Relaxed crystal structures

NaLaSiO4 (Pnma), relaxed in r2SCAN:
{"group": "Pnma", "cell": {"a": 7.084, "b": 5.466, "c": 9.631}, "sites": [["Na", "4c", 0.1631, 0.25, 0.0559], ["La", "4c", 0.5015, 0.25, 0.8061], ["Si", "4c", 0.227, 0.25, 0.4161], ["O", "4c", -0.0029, 0.25, 0.4307], ["O", "4c", 0.3191, 0.25, 0.5723], ["O", "8d", 0.2081, 0.5043, 0.8347]]}

La4Ti5Si4O22 (C2/m), relaxed in r2SCAN:
{"group": "C2/m", "cell": {"a": 13.644, "b": 5.674, "c": 11.139, "beta": 100.64}, "sites": [["La", "4i", 0.1419, 0, 0.259], ["La", "4i", 0.4311, 0, 0.2532], ["Ti", "2a", 0, 0, 0], ["Ti", "2b", 0, 0.5, 0], ["Ti", "2c", 0, 0, 0.5], ["Ti", "4e", 0.25, 0.25, 0], ["Si", "4i", 0.2042, 0, 0.7299], ["Si", "4i", 0.361, 0, 0.5437], ["O", "4i", 0.0915, 0, 0.657], ["O", "4i", 0.1493, 0, 0.0156], ["O", "4i", 0.2829, 0, 0.6385], ["O", "4i", 0.3109, 0, 0.403], ["O", "4i", 0.3562, 0, 0.02], ["O", "8j", 0.0211, 0.2509, 0.1325], ["O", "8j", 0.0705, 0.267, 0.4137], ["O", "8j", 0.2243, 0.2353, 0.814]]}

La3Si2O (C2/c), relaxed in r2SCAN:
{"group": "C2/c", "cell": {"a": 12.265, "b": 6.278, "c": 8.053, "beta": 101.65}, "sites": [["La", "4e", 0, 0.0947, 0.25], ["La", "8f", 0.1454, 0.3918, 0.6501], ["Si", "8f", 0.1756, 0.1297, 0.0185], ["O", "4e", 0, 0.453, 0.25]]}
